Relaxed point defects in Mg2CuAlS4 (Pmn21)

Each is one defect in a periodic cell, named by the atoms that it adds and removes. Nearby atoms may have rearranged, and its site needn't be the most stable one. Unless it was free, the lattice is the bulk crystal's, which may come from another functional.

Ni in place of one Cu atom (Al8Cu7Mg16NiS32, charge +1, atomic moments summing to 1.8 μB), relaxed in r2SCAN:
64
Lattice="7.7384 6.6991 -6.3293 7.7384 -6.6991 -6.3293 -7.7384 6.6991 -6.3293" pbc="T T T"
S 7.74 4.433 -16.738
S 5.72 7.906 -16.525
Mg 5.787 5.498 -15.803
S 3.888 2.293 -13.579
S 11.593 2.294 -13.578
S 3.859 8.994 -13.562
S 7.74 2.394 -13.503
S 5.853 5.525 -13.361
S 1.885 5.509 -13.349
Mg 1.957 1.159 -12.699
Mg 5.827 1.171 -12.662
Mg 9.654 1.172 -12.662
Mg 13.524 1.159 -12.699
Cu 3.876 4.435 -12.665
Al 7.741 4.477 -12.655
Mg 1.913 7.868 -12.655
Mg 5.794 7.864 -12.659
S 7.741 -2.319 -10.437
S 0.002 4.362 -10.374
S 7.74 4.413 -10.402
S 3.875 -2.381 -10.336
S 11.606 -2.382 -10.337
S 3.889 4.324 -10.344
S 2.024 1.207 -10.195
S 5.773 1.161 -10.204
S 9.707 1.162 -10.203
S -1.963 7.883 -10.205
S 1.967 7.882 -10.205
S 5.766 7.897 -10.21
Ni 0.003 2.179 -9.586
Mg 1.955 -1.201 -9.474
Mg 5.811 -1.19 -9.487
Mg 9.67 -1.19 -9.487
Al 3.946 2.258 -9.476
Cu 7.74 2.269 -9.493
Al 11.535 2.257 -9.476
Mg -1.977 5.546 -9.488
Mg 1.981 5.546 -9.488
Mg 5.809 5.552 -9.493
Al 3.863 8.919 -9.507
Cu 0.002 8.99 -9.492
S 0.002 2.394 -7.252
S 3.884 2.294 -7.233
S 7.74 2.392 -7.175
S 7.74 -4.338 -7.148
S 1.89 -1.173 -7.034
S 5.857 -1.19 -7.02
S -5.842 5.518 -7.037
S -1.899 5.517 -7.045
S 1.903 5.517 -7.045
S 5.847 5.517 -7.036
Al 0.002 4.516 -6.359
Cu 3.866 -2.264 -6.335
Al 7.74 -2.24 -6.349
Mg 1.949 1.165 -6.33
Mg 5.829 1.168 -6.326
Cu -3.87 4.433 -6.321
Cu 3.874 4.433 -6.321
Al 7.741 4.481 -6.339
S 3.854 -2.376 -4.014
S 1.976 1.198 -3.88
Mg 1.933 -1.148 -3.164
Al 3.879 2.22 -3.178
Cu 0.001 2.261 -3.145

Ni in place of one Cu atom (Al8Cu7Mg16NiS32, charge +3), relaxed in r2SCAN:
64
Lattice="7.7384 6.6991 -6.3293 7.7384 -6.6991 -6.3293 -7.7384 6.6991 -6.3293" pbc="T T T"
S 7.731 4.417 -16.74
S 5.743 7.931 -16.503
Mg 5.792 5.526 -15.803
S 3.865 2.301 -13.564
S 11.6 2.306 -13.579
S 3.861 9.005 -13.565
S 7.729 2.396 -13.511
S 1.886 5.503 -13.352
S 5.835 5.53 -13.356
Mg 5.813 1.173 -12.654
Mg 9.654 1.184 -12.663
Mg 13.532 1.17 -12.666
Cu 3.871 4.436 -12.674
Al 7.73 4.479 -12.651
Mg 1.913 7.865 -12.663
Mg 5.814 7.884 -12.672
Mg 1.931 1.169 -12.65
S 7.736 -2.326 -10.441
S 0.005 4.334 -10.374
S 7.731 4.419 -10.396
S 3.843 -2.369 -10.344
S 11.616 -2.377 -10.34
S 3.872 4.322 -10.347
S 5.762 1.162 -10.193
S 9.689 1.163 -10.206
S 1.965 1.256 -10.15
S -1.96 7.875 -10.196
S 1.948 7.884 -10.206
S 5.76 7.911 -10.214
Ni -0.027 2.212 -9.591
Mg 1.927 -1.16 -9.471
Mg 5.794 -1.198 -9.488
Mg 9.673 -1.191 -9.49
Al 3.916 2.258 -9.462
Cu 7.723 2.275 -9.518
Al 11.538 2.255 -9.485
Mg -1.963 5.524 -9.482
Mg 1.961 5.535 -9.481
Mg 5.79 5.556 -9.493
Al -3.858 8.928 -9.494
Al 3.849 8.931 -9.509
Cu -0.011 8.989 -9.511
S 0.018 2.382 -7.301
S 7.737 -4.343 -7.168
S 3.88 2.306 -7.214
S 7.729 2.385 -7.192
S 1.89 -1.176 -7.025
S 5.848 -1.201 -7.021
S -5.84 5.522 -7.025
S -1.898 5.516 -7.036
S 1.9 5.523 -7.036
S 5.832 5.522 -7.033
Cu 3.859 -2.259 -6.35
Al 0.004 4.481 -6.368
Al 7.737 -2.254 -6.337
Mg 1.935 1.173 -6.324
Mg 5.822 1.158 -6.321
Cu -3.872 4.436 -6.338
Cu 3.869 4.439 -6.335
Al 7.732 4.474 -6.343
S 3.855 -2.372 -4.023
S 1.972 1.206 -3.868
Mg 1.935 -1.15 -3.155
Cu -0.004 2.264 -3.16

Ni in place of one Cu atom (Al8Cu7Mg16NiS32, atomic moments summing to 1 μB), loosely relaxed in r2SCAN:
64
Lattice="7.7384 6.6991 -6.3293 7.7384 -6.6991 -6.3293 -7.7384 6.6991 -6.3293" pbc="T T T"
S 7.74 4.427 -16.728
S 5.764 7.906 -16.553
Mg 5.789 5.549 -15.827
S 3.877 2.286 -13.575
S 11.605 2.286 -13.575
S 3.86 8.991 -13.569
S 7.74 2.387 -13.497
S 1.889 5.517 -13.362
S 5.853 5.525 -13.37
Mg 1.925 1.172 -12.668
Mg 5.818 1.161 -12.66
Mg 9.663 1.162 -12.66
Mg 13.556 1.172 -12.668
Cu 3.875 4.431 -12.658
Al 7.742 4.481 -12.662
Mg 1.923 7.869 -12.657
Mg 5.812 7.88 -12.662
Al 0.003 11.186 -12.658
S 7.741 -2.284 -10.408
S 0.003 4.348 -10.413
S 7.74 4.42 -10.404
S 3.869 -2.385 -10.333
S 11.612 -2.385 -10.334
S 3.884 4.311 -10.337
S 1.98 1.207 -10.223
S 5.767 1.18 -10.204
S 9.714 1.18 -10.204
S -1.968 7.869 -10.202
S 1.972 7.868 -10.202
S 5.757 7.885 -10.209
Mg 1.954 -1.151 -9.499
Mg 5.798 -1.17 -9.494
Mg 9.684 -1.17 -9.493
Ni 0.003 2.21 -9.499
Al 3.879 2.219 -9.495
Al 11.603 2.219 -9.496
Cu 7.74 2.274 -9.489
Mg -1.941 5.51 -9.502
Mg 1.946 5.51 -9.502
Mg 5.798 5.544 -9.489
Al 3.864 8.916 -9.503
Cu 0.002 8.976 -9.49
S 7.74 -4.323 -7.193
S 3.882 2.291 -7.24
S 0.002 2.401 -7.168
S 7.74 2.395 -7.168
S 1.89 -1.173 -7.043
S 5.853 -1.183 -7.034
S -5.846 5.521 -7.036
S -1.889 5.513 -7.048
S 1.892 5.514 -7.048
S 5.851 5.521 -7.035
Al 7.74 -2.24 -6.351
Cu 3.866 -2.268 -6.329
Mg 1.93 1.181 -6.333
Mg 5.82 1.168 -6.327
Cu -3.868 4.434 -6.324
Cu 3.871 4.434 -6.325
Al 0.002 4.487 -6.332
S 3.859 -2.388 -4.007
S 1.985 1.187 -3.88
Mg 1.944 -1.155 -3.161
Al 3.878 2.217 -3.174
Cu 0.001 2.268 -3.176

Ni in place of one Cu atom (Al20Cu19Mg40NiS80, charge -1), relaxed in r2SCAN:
160
Lattice="-15.4767 0 0 -7.7384 -6.6991 12.6586 -7.7384 13.3983 6.3293" pbc="T T T"
S -15.476 4.301 2.256
S -11.605 4.315 2.327
S -3.871 4.315 2.326
S -7.738 4.42 2.252
S -17.391 1.228 2.491
S -13.564 1.227 2.489
S -9.72 1.191 2.464
S -5.757 1.19 2.464
Mg -9.691 -1.155 3.158
Mg -5.782 -1.156 3.158
Mg -17.391 -1.099 3.163
Mg -13.558 -1.1 3.164
Ni -15.474 2.223 3.206
Al -11.652 2.207 3.151
Al -3.826 2.208 3.152
Cu -7.738 2.27 3.169
Mg -17.374 5.466 3.158
Mg -13.579 5.465 3.159
Mg -9.692 5.525 3.168
Mg -5.784 5.525 3.169
S -19.346 2.289 5.418
S -11.609 2.288 5.418
S -15.479 2.389 5.426
S -19.346 8.988 5.421
S -11.607 8.988 5.421
S -7.739 2.386 5.493
S -15.477 9.084 5.491
S -7.738 9.088 5.491
S -17.371 -1.18 5.626
S -13.583 -1.18 5.627
S -9.632 -1.185 5.616
S -5.845 -1.185 5.617
S -17.363 5.515 5.621
S -13.592 5.516 5.621
S -9.63 5.518 5.626
S -5.849 5.518 5.626
Cu -19.342 -2.265 6.338
Cu -11.611 -2.266 6.338
Al -15.477 -2.21 6.318
Al -7.739 -2.218 6.316
Mg -17.369 1.193 6.298
Mg -13.587 1.194 6.297
Mg -9.675 1.169 6.323
Mg -5.803 1.168 6.323
Cu -19.339 4.434 6.336
Al -15.477 4.437 6.314
Cu -11.615 4.433 6.336
Al -7.739 4.478 6.326
Mg -21.29 7.868 6.333
Mg -17.401 7.852 6.323
Mg -13.552 7.853 6.324
Mg -9.662 7.868 6.333
Cu -19.352 11.136 6.346
Cu -11.601 11.136 6.346
Al -15.476 11.178 6.328
Al -7.737 11.186 6.333
S -15.475 -2.289 8.581
S -7.738 -2.287 8.571
S -15.476 4.415 8.588
S -7.737 4.413 8.587
S -23.213 11.109 8.585
S -15.475 11.117 8.585
S -19.347 -2.387 8.656
S -11.604 -2.387 8.656
S -19.347 4.313 8.659
S -11.605 4.314 8.659
S -19.365 11.028 8.665
S -11.585 11.028 8.665
S -21.237 1.181 8.783
S -17.456 1.182 8.777
S -13.496 1.181 8.775
S -9.715 1.182 8.782
S -21.236 7.879 8.789
S -17.459 7.887 8.783
S -13.493 7.887 8.785
S -9.715 7.879 8.789
Al -19.349 -4.479 9.498
Al -11.603 -4.479 9.498
Cu -15.476 -4.432 9.502
Cu -7.738 -4.437 9.483
Mg -21.274 -1.169 9.501
Mg -17.419 -1.163 9.488
Mg -13.531 -1.163 9.488
Mg -9.678 -1.168 9.501
Al -19.342 2.215 9.488
Al -11.61 2.215 9.487
Cu -15.476 2.265 9.491
Cu -7.738 2.265 9.501
Mg -21.269 5.531 9.498
Mg -17.416 5.533 9.486
Mg -13.536 5.533 9.487
Mg -9.683 5.531 9.498
Al -19.349 8.933 9.487
Al -11.602 8.934 9.486
Cu -23.214 8.969 9.5
Cu -15.476 8.969 9.494
S -19.35 2.284 11.75
S -11.604 2.284 11.75
S -19.346 8.982 11.747
S -11.605 8.983 11.746
S -19.355 -4.418 11.75
S -11.597 -4.419 11.751
S -15.477 -4.321 11.823
S -7.739 -4.312 11.789
S -23.215 2.379 11.823
S -15.477 2.38 11.819
S -23.214 9.083 11.821
S -15.477 9.081 11.815
S -21.324 -1.183 11.946
S -17.368 -1.186 11.945
S -13.587 -1.186 11.946
S -9.63 -1.183 11.946
S -17.37 5.513 11.945
S -13.584 5.514 11.946
S -25.104 5.517 11.955
S -21.326 5.517 11.955
Al -15.477 4.476 12.649
Mg -21.313 -5.508 12.72
Mg -17.412 -5.529 12.676
Mg -13.54 -5.529 12.675
Mg -9.639 -5.509 12.722
Cu -19.349 -2.267 12.671
Cu -11.606 -2.268 12.67
Al -23.215 -2.234 12.684
Al -15.478 -2.224 12.652
Mg -21.29 1.151 12.673
Mg -17.405 1.161 12.661
Mg -13.548 1.161 12.661
Mg -9.663 1.151 12.672
Cu -19.346 4.431 12.672
Cu -11.607 4.431 12.672
Al -23.215 4.472 12.658
Mg -25.138 7.869 12.665
Mg -21.29 7.869 12.665
Mg -17.403 7.862 12.657
Mg -13.549 7.863 12.656
S -23.214 4.406 14.916
S -15.476 4.417 14.908
S -27.087 4.31 14.991
S -19.341 4.31 14.991
S -25.193 1.155 15.126
S -21.237 1.155 15.127
S -17.454 1.181 15.119
S -13.5 1.182 15.118
S -25.194 7.877 15.12
S -21.234 7.877 15.12
S -17.458 7.876 15.106
S -13.494 7.876 15.106
Al -27.076 2.209 15.82
Cu -23.215 2.25 15.826
Al -19.354 2.209 15.821
Cu -15.477 2.273 15.83
Mg -25.159 5.528 15.831
Mg -21.269 5.527 15.83
Mg -17.417 5.534 15.841
Mg -13.535 5.534 15.84
S -29.065 5.533 18.291
S -25.107 5.518 18.285
S -21.322 5.518 18.284
S -17.364 5.533 18.291
